Relaxed structures from a DFT study of the aqueous equilibrium [Hf(OH)4(H2O)2] + C2F3O2⁻ + H⁺ ⇌ [Hf(C2F3O2)(OH)3(H2O)3]; ligand, in any protonation state: trifluoroacetate

They can include metastable forms and fragments. Learned potentials proposed many of the starting structures.

A dissolved species (2 C, 3 F, 7 H, 1 Hf and 7 O atoms, singlet), relaxed in B3LYP-D4 in a continuum of water:
20
pbc="F F F"
Hf -0.44 -0.625 1.331
O -0.52 0.071 -0.788
C -0.064 1.025 -1.481
C -0.412 0.905 -2.997
F 0.022 1.956 -3.703
F -1.743 0.811 -3.176
F 0.146 -0.203 -3.523
O 0.602 1.995 -1.108
O 1.75 -1.106 0.674
O 0.559 1.421 1.509
O -0.867 -2.479 0.713
O 0.097 -0.992 3.219
O -2.248 0.135 1.703
H -1.028 -2.76 -0.198
H 1.857 -1.833 0.039
H 1.374 1.5 2.03
H 0.96 -1.24 3.575
H -3.073 -0.031 1.225
H 0.732 1.824 0.617
H 2.295 -0.375 0.337

A dissolved species (2 C, 3 F, 9 H, 1 Hf and 8 O atoms, singlet), relaxed in B3LYP-D4 in a continuum of water:
23
pbc="F F F"
Hf -0.242 -1.007 0.326
O 0.745 0.768 -0.667
C 0.479 1.976 -0.905
C 1.588 2.699 -1.732
F 1.345 4.007 -1.878
F 2.791 2.569 -1.142
F 1.684 2.16 -2.964
O -0.522 2.629 -0.583
O 1.691 -1.562 0.687
O -0.133 -3.231 -0.384
O -1.413 -1.937 1.698
O -1.81 0.678 0.704
O -1.178 -1.154 -1.483
O 0.436 0.331 2.127
H 2.105 -2.253 0.153
H 0.069 -3.88 0.311
H -0.947 -3.541 -0.813
H -1.833 -1.424 2.402
H -2.688 0.456 0.355
H -1.525 1.514 0.247
H -1.522 -0.337 -1.87
H -0.257 0.609 2.748
H 1.138 -0.07 2.665

A dissolved species (2 C, 3 F, 5 H, 1 Hf and 6 O atoms, singlet), relaxed in B3LYP-D4 in a continuum of water:
17
pbc="F F F"
Hf 0.003 0.24 1.452
O 0.252 -0.67 -0.519
C 0.038 -0.422 -1.745
C 0.584 -1.529 -2.697
F 1.903 -1.712 -2.507
F 0.392 -1.226 -3.985
F -0.028 -2.704 -2.454
O -0.533 0.551 -2.236
O -0.458 1.544 2.851
O -1.165 1.607 0.134
O -0.813 -1.424 2.167
O 1.974 0.144 1.714
H -1.357 -1.461 2.966
H 2.451 0.669 2.372
H -0.933 2.368 3.01
H -1.048 1.47 -0.842
H -1.261 2.555 0.319

A dissolved species (2 C, 3 F, 7 H, 1 Hf and 7 O atoms, singlet), relaxed in B3LYP-D4 in a continuum of water:
20
pbc="F F F"
Hf -0.504 -0.559 1.263
O -0.491 0.055 -0.883
C -0.01 0.986 -1.591
C -0.327 0.832 -3.11
F 0.225 1.804 -3.846
F -1.657 0.861 -3.32
F 0.13 -0.346 -3.576
O 0.648 1.964 -1.228
O 1.702 -1.083 0.7
O 0.51 1.483 1.403
O -0.934 -2.423 0.684
O -0.049 -0.876 3.184
O -2.312 0.235 1.556
H -1.034 -2.746 -0.222
H 2.413 -0.505 1.025
H 1.31 1.57 1.946
H 0.801 -1.142 3.559
H -3.133 0.034 1.088
H 0.715 1.851 0.503
H 1.997 -1.994 0.863

A dissolved species with 12 outer waters (2 C, 3 F, 31 H, 1 Hf and 19 O atoms, singlet), relaxed in B3LYP-D4 in a continuum of water:
56
pbc="F F F"
Hf -1.192 0.125 0.251
O -2.06 1.657 -1.138
C -1.668 2.749 -1.633
C -2.453 3.177 -2.911
F -2.137 4.415 -3.307
F -3.78 3.135 -2.704
F -2.173 2.337 -3.927
O -0.75 3.482 -1.244
O 0.477 0.215 -1.208
O -0.173 2.041 0.957
O -2.063 -1.34 -0.761
O 0.05 -0.97 1.472
O -2.659 0.415 1.608
H -1.84 -1.977 -1.471
H 0.695 -0.604 -1.747
H 0.748 2.079 1.351
H -0.393 -1.458 2.184
H -2.671 1.229 2.151
H -0.209 2.723 0.241
H 1.337 0.684 -1.014
O 3.869 -0.961 0.063
H 4.822 -1.071 -0.072
H 3.624 -0.127 -0.393
O 2.297 2.146 1.872
H 2.567 2.798 2.536
H 2.472 1.237 2.249
O -2.5 -3.425 1.076
H -2.433 -2.679 0.436
H -2.521 -2.969 1.947
O 1.853 3.444 -2.477
H 0.952 3.556 -2.115
H 2.244 4.331 -2.456
O -1.277 -3.396 -2.469
H -1.786 -3.935 -3.092
H -1.005 -3.998 -1.728
O 2.546 -0.416 2.501
H 1.635 -0.626 2.175
H 3.125 -0.67 1.75
O 1.697 -2.752 0.147
H 2.556 -2.279 0.137
H 1.087 -2.129 0.615
O -0.404 -4.691 -0.224
H 0.407 -4.165 -0.081
H -1.075 -4.289 0.378
O -2.119 2.937 2.831
H -1.786 2.893 3.741
H -1.338 2.75 2.268
O 1.122 -2.025 -2.451
H 0.286 -2.492 -2.671
H 1.375 -2.411 -1.578
O -2.739 -1.744 3.304
H -2.019 -1.642 3.944
H -2.706 -0.927 2.742
O 2.779 1.495 -0.779
H 2.592 2.24 -1.399
H 2.714 1.878 0.124

A dissolved species with 12 outer waters (2 C, 3 F, 31 H, 1 Hf and 19 O atoms, singlet), relaxed in B3LYP-D4 in a continuum of water:
56
pbc="F F F"
Hf 0.214 -0.212 0.01
O -0.22 1.48 -1.339
C 0.1 2.697 -1.467
C -0.62 3.392 -2.664
F -1.944 3.165 -2.638
F -0.15 2.907 -3.832
F -0.43 4.717 -2.668
O 0.895 3.358 -0.798
O 1.7 -0.709 -1.586
O 1.638 1.288 0.803
O -1.034 -1.408 -1.066
O 1.081 -1.622 1.23
O -1.267 0.364 1.276
H -1.958 -1.462 -0.741
H 1.572 -1.607 -1.981
H 1.793 1.385 1.802
H 1.358 -2.45 0.809
H -2.121 -0.101 1.149
H 1.535 2.182 0.397
H 2.683 -0.525 -1.478
O 5.31 -0.838 1.085
H 4.579 -0.965 1.742
H 5.763 -1.694 1.045
O 0.657 -3.073 -2.436
H -0.094 -2.68 -1.93
H 0.919 -3.859 -1.933
O -4.197 1.522 -0.794
H -5.094 1.839 -0.615
H -3.605 2.079 -0.229
O 4.239 -0.113 -1.304
H 4.8 -0.496 -1.995
H 4.641 -0.409 -0.444
O 0.055 -2.25 3.709
H -0.754 -2.772 3.604
H 0.373 -2.08 2.788
O -2.342 2.833 0.768
H -2.686 3.179 1.605
H -1.878 1.991 1.009
O 1.999 1.346 3.38
H 1.088 1.076 3.666
H 2.512 0.506 3.385
O -0.549 0.481 3.922
H -0.371 -0.48 4.03
H -0.87 0.526 2.988
O 3.21 -1.078 2.819
H 3.271 -1.791 3.473
H 2.431 -1.307 2.244
O -3.52 -0.94 0.163
H -3.887 -0.094 -0.201
H -4.277 -1.441 0.501
O -1.617 -0.584 -3.616
H -1.35 -0.87 -2.706
H -1.215 -1.236 -4.208
O -4.38 -0.757 -3.637
H -4.592 -1.686 -3.464
H -3.393 -0.723 -3.634

A dissolved species with 12 outer waters (2 C, 3 F, 33 H, 1 Hf and 20 O atoms, singlet), relaxed in B3LYP-D4 in a continuum of water:
59
pbc="F F F"
Hf -0.427 -0.079 0.033
O -0.473 0.521 -2.169
C -0.194 1.509 -2.898
C -0.424 1.223 -4.415
F -0.084 2.261 -5.188
F -1.719 0.938 -4.657
F 0.302 0.16 -4.811
O 0.231 2.622 -2.572
O 1.313 -1.252 -0.803
O 0.993 1.754 -0.164
O -1.55 -1.522 -0.959
O 0.762 -0.03 1.788
O -1.796 1.337 0.396
H -1.536 -1.418 -1.92
H 2.09 -1.418 -0.219
H 1.972 1.568 -0.168
H 1.108 0.855 1.974
H -2.76 1.247 0.23
H 0.799 2.268 -0.988
H 1.241 -1.982 -1.488
O -1.472 -1.429 1.586
H -1.678 -2.358 1.309
H -1.096 -1.452 2.507
O -1.559 2.842 2.65
H -1.671 2.305 1.822
H -0.631 3.155 2.588
O 1.189 -3.02 -2.749
H 1.391 -3.935 -2.501
H 1.949 -2.725 -3.313
O 3.23 -1.904 -4.196
H 3.255 -1.067 -3.67
H 4.093 -2.322 -4.053
O -2.114 -3.732 0.318
H -1.911 -3.021 -0.358
H -1.388 -4.37 0.249
O 3.651 1.227 -0.129
H 3.679 0.407 0.418
H 4.206 1.876 0.329
O -2.334 0.88 4.419
H -2.007 1.622 3.852
H -3.002 0.437 3.855
O -0.348 -1.031 4.006
H 0.219 -0.58 3.328
H -1.013 -0.346 4.257
O 2.848 0.344 -2.691
H 3.417 0.738 -2.002
H 2.152 -0.084 -2.155
O 3.119 -1.11 1.187
H 3.508 -1.763 1.787
H 2.271 -0.787 1.604
O -4.556 0.976 0.195
H -5.035 1.79 0.409
H -4.508 0.475 1.044
O 1.067 3.611 1.998
H 1.058 3.021 1.213
H 1.789 3.272 2.549
O -3.959 -0.451 2.477
H -4.515 -1.196 2.752
H -3.141 -0.856 2.109

A dissolved species with 12 outer waters (2 C, 3 F, 33 H, 1 Hf and 20 O atoms, singlet), relaxed in B3LYP-D4 in a continuum of water:
59
pbc="F F F"
Hf 0.684 0.975 0.488
O 0.714 1.213 -1.763
C 1.206 2.023 -2.589
C 0.709 1.854 -4.058
F -0.217 2.799 -4.332
F 0.149 0.661 -4.289
F 1.714 2.01 -4.937
O 1.996 2.957 -2.391
O 2.608 -0.016 -0.306
O 2.053 2.799 0.279
O -0.16 -0.833 0.023
O 1.906 0.708 2.176
O -0.759 2.389 0.135
H 0.08 -1.305 -0.801
H 2.989 -0.688 0.298
H 2.942 2.683 0.697
H 1.464 0.843 3.026
H -1.452 2.575 0.789
H 2.191 3.021 -0.678
H 2.633 -0.399 -1.227
O -0.725 0.681 2.264
H -0.775 -0.265 2.544
H -1.651 1.04 2.198
O 1.661 -3.297 3.311
H 2.326 -2.71 2.874
H 1.813 -3.184 4.262
O -0.628 -2.064 2.389
H 0.163 -2.517 2.77
H -0.371 -1.804 1.468
O -2.281 -0.794 -2.895
H -2.228 0.166 -2.668
H -2.654 -1.185 -2.078
O -3.038 1.964 1.95
H -3.598 2.167 2.714
H -3.635 1.583 1.256
O -2.428 1.837 -1.988
H -3.227 1.619 -1.465
H -1.752 2.032 -1.291
O -2.84 -1.386 -0.201
H -3.02 -2.075 0.479
H -1.893 -1.127 -0.059
O 3.285 -1.539 1.964
H 2.804 -0.696 2.203
H 4.191 -1.426 2.288
O -4.335 0.837 -0.14
H -3.864 -0.042 -0.145
H -5.282 0.642 -0.182
O 2.635 -1.036 -2.778
H 1.734 -1.443 -2.798
H 3.253 -1.777 -2.866
O 0.115 -2.032 -2.539
H -0.065 -2.98 -2.621
H -0.734 -1.571 -2.773
O -3.019 -3.245 1.863
H -3.654 -2.998 2.553
H -2.148 -2.89 2.175
O 4.164 2.14 1.871
H 3.423 1.52 2.106
H 4.833 1.583 1.446
